Relaxed surfaces of Fe3Ti5 (Immm)

Miller indices refer to the conventional cell with roughly a = 3.0 Å, b = 17.4 Å, c = 4.3 Å. A slab's termination, or an adsorbate's site, needn't be the most stable one. Unless it was free, the lattice is the bulk crystal's, which may come from another functional.

A (001) slab (18 Fe and 30 Ti atoms), relaxed in r2SCAN:
48
Lattice="3.034 0 0 0 17.1846 0 0 0 25.4774" pbc="T T F"
Ti 0 4.83 7.045
Ti 0 12.355 7.045
Fe 0 0 7.446
Ti 1.517 2.014 7.387
Ti 0 8.592 7.353
Ti 1.517 15.171 7.387
Fe 1.517 6.585 7.585
Fe 1.517 10.6 7.585
Ti 1.517 4.091 9.31
Ti 1.517 13.094 9.31
Ti 1.517 0 9.546
Fe 0 2.082 9.492
Fe 0 15.102 9.492
Ti 0 6.57 9.562
Fe 1.517 8.592 9.588
Ti 0 10.615 9.562
Ti 1.517 2.076 11.629
Ti 0 4.567 11.63
Ti 0 12.618 11.63
Ti 1.517 15.109 11.629
Fe 0 0 11.651
Fe 1.517 6.51 11.717
Ti 0 8.592 11.729
Fe 1.517 10.675 11.717
Ti 1.517 0 13.748
Fe 0 2.083 13.76
Ti 1.517 4.026 13.848
Ti 0 6.517 13.849
Fe 1.517 8.592 13.826
Ti 0 10.668 13.849
Ti 1.517 13.159 13.848
Fe 0 15.102 13.76
Fe 0 0 15.889
Ti 1.517 2.022 15.915
Ti 0 8.592 15.931
Ti 1.517 15.162 15.915
Fe 1.517 6.51 15.986
Fe 1.517 10.675 15.986
Ti 0 4.502 16.168
Ti 0 12.683 16.168
Fe 0 2.008 17.892
Fe 0 15.177 17.892
Fe 1.517 8.592 18.031
Ti 1.517 0 18.124
Ti 0 6.578 18.091
Ti 0 10.606 18.091
Ti 1.517 3.762 18.433
Ti 1.517 13.422 18.433

A (011) slab (18 Fe and 30 Ti atoms), relaxed in r2SCAN:
48
Lattice="3.034 0 0 0 17.7171 0 0 0 28.2328" pbc="T T F"
Ti 1.517 2.914 7.408
Fe 0 1.084 7.989
Ti 1.517 16.826 8.4
Ti 1.517 5.428 8.725
Ti 0 14.035 8.749
Fe 0 3.635 9.394
Fe 1.517 12.442 9.673
Ti 1.517 1.58 10.015
Ti 0 10.421 9.953
Fe 1.517 8.48 10.529
Fe 0 17.268 10.452
Ti 0 6.54 10.781
Ti 1.517 15.275 10.77
Ti 1.517 4.139 11.468
Ti 0 12.919 11.592
Fe 0 2.117 12.012
Fe 1.517 10.931 12.092
Ti 1.517 0.08 12.515
Ti 0 8.992 12.58
Ti 1.517 6.557 13.089
Ti 0 15.37 13.114
Fe 0 4.648 13.541
Fe 1.517 13.487 13.663
Ti 1.517 2.63 14.04
Ti 0 11.471 14.194
Fe 0 0.615 14.571
Fe 1.517 9.454 14.693
Ti 0 7.544 15.146
Ti 1.517 16.448 15.119
Ti 1.517 5.109 15.654
Ti 0 14.022 15.718
Fe 0 3.17 16.141
Fe 1.517 11.985 16.222
Ti 1.517 1.182 16.641
Ti 0 9.963 16.765
Ti 1.517 7.562 17.453
Ti 0 16.544 17.463
Fe 0 5.622 17.705
Fe 1.517 14.552 17.781
Ti 0 12.522 18.218
Ti 1.517 3.68 18.281
Fe 0 1.66 18.56
Fe 1.517 10.468 18.839
Ti 1.517 0.067 19.484
Ti 0 8.675 19.508
Ti 0 14.994 19.834
Fe 1.517 13.019 20.244
Ti 0 11.189 20.825

A (010) slab (12 Fe and 20 Ti atoms, net moment 1.1 μB), relaxed in r2SCAN with the first 16 atoms held:
32
Lattice="3.034 0 0 0 8.6219 0 0 0 31.8846" pbc="T T F"
Fe 0 0 11.934
Ti 1.517 2.155 11.934
Fe 0 4.311 11.934
Ti 1.517 6.466 11.934
Ti 1.517 0 13.966
Fe 0 2.155 13.991
Ti 1.517 4.311 13.966
Fe 0 6.466 13.991
Ti 1.517 2.155 15.942
Ti 1.517 6.466 15.942
Ti 0 0 16.518
Ti 0 4.311 16.518
Fe 1.517 0 18.469
Ti 0 2.155 18.495
Fe 1.517 4.311 18.469
Ti 0 6.466 18.495
Ti 0 0 7.452
Ti 1.517 2.331 7.977
Ti 1.517 6.291 7.977
Fe 0 2.105 9.843
Fe 0 6.516 9.843
Ti 1.517 0 9.851
Ti 1.517 4.311 9.892
Ti 0 0 20.544
Ti 0 4.311 20.536
Fe 1.517 2.159 20.566
Fe 1.517 6.463 20.566
Fe 1.517 0 22.641
Ti 0 2.127 22.64
Fe 1.517 4.311 22.608
Ti 0 6.495 22.64
Ti 0 4.311 24.453

A (031) slab (18 Fe and 30 Ti atoms), relaxed in r2SCAN:
48
Lattice="3.034 0 0 0 21.5075 0 0 0 25.0335" pbc="T T F"
Ti 0 17.143 7.517
Ti 0 20.101 7.898
Ti 1.517 9.28 7.981
Ti 0 1.392 8.129
Ti 1.517 12.082 8.233
Fe 0 5.237 8.709
Fe 1.517 15.658 8.679
Fe 1.517 18.525 9.062
Fe 0 7.843 9.216
Fe 1.517 21.476 9.431
Ti 1.517 3.255 9.569
Fe 0 10.702 9.562
Ti 0 13.928 9.677
Ti 1.517 6.223 10.432
Ti 0 16.914 10.39
Ti 0 19.834 10.808
Ti 1.517 9.115 10.974
Ti 0 1.267 11.113
Ti 1.517 12.012 11.27
Ti 0 4.124 11.714
Ti 1.517 14.883 11.772
Fe 1.517 18.194 12.064
Fe 0 7.464 12.208
Fe 1.517 21.112 12.437
Fe 0 10.38 12.596
Fe 1.517 2.521 12.825
Fe 0 13.299 12.969
Ti 1.517 5.861 13.32
Ti 0 16.609 13.261
Ti 0 19.48 13.763
Ti 1.517 8.718 13.92
Ti 0 0.87 14.059
Ti 1.517 11.659 14.225
Ti 0 3.761 14.602
Ti 1.517 14.578 14.643
Ti 1.517 17.565 15.357
Ti 0 6.73 15.465
Fe 1.517 20.791 15.471
Fe 0 10.017 15.603
Fe 1.517 2.142 15.817
Fe 0 12.967 15.971
Fe 1.517 4.748 16.325
Fe 0 15.835 16.355
Ti 0 19.41 16.8
Ti 1.517 8.593 16.905
Ti 0 0.705 17.052
Ti 1.517 11.391 17.135
Ti 1.517 14.349 17.517

A (010) slab (18 Fe and 30 Ti atoms), relaxed in r2SCAN:
48
Lattice="3.034 0 0 0 12.9329 0 0 0 32.4605" pbc="T T F"
Ti 0 0 7.416
Ti 1.517 2.273 7.961
Ti 1.517 10.66 7.961
Ti 1.517 0 9.844
Fe 0 2.126 9.821
Fe 0 6.466 9.81
Fe 0 10.807 9.821
Ti 1.517 4.354 9.864
Ti 1.517 8.579 9.864
Fe 0 0 11.923
Ti 1.517 2.15 11.917
Fe 0 4.297 11.901
Ti 1.517 6.466 11.926
Fe 0 8.636 11.901
Ti 1.517 10.783 11.917
Ti 1.517 0 13.962
Fe 0 2.149 13.987
Ti 1.517 4.304 13.959
Fe 0 6.466 13.98
Ti 1.517 8.629 13.959
Fe 0 10.784 13.987
Ti 1.517 2.156 15.939
Ti 1.517 6.466 15.937
Ti 1.517 10.777 15.939
Ti 0 0 16.523
Ti 0 4.31 16.522
Ti 0 8.623 16.522
Fe 1.517 0 18.48
Ti 0 2.163 18.502
Fe 1.517 4.317 18.474
Ti 0 6.466 18.498
Fe 1.517 8.616 18.474
Ti 0 10.77 18.502
Ti 0 0 20.534
Ti 0 4.316 20.543
Fe 1.517 6.466 20.537
Ti 0 8.616 20.543
Fe 1.517 2.169 20.559
Fe 1.517 10.763 20.559
Fe 1.517 0 22.65
Ti 0 2.112 22.596
Fe 1.517 4.341 22.64
Ti 0 6.466 22.615
Fe 1.517 8.592 22.64
Ti 0 10.821 22.596
Ti 0 4.193 24.499
Ti 0 8.74 24.499
Ti 1.517 6.466 25.04
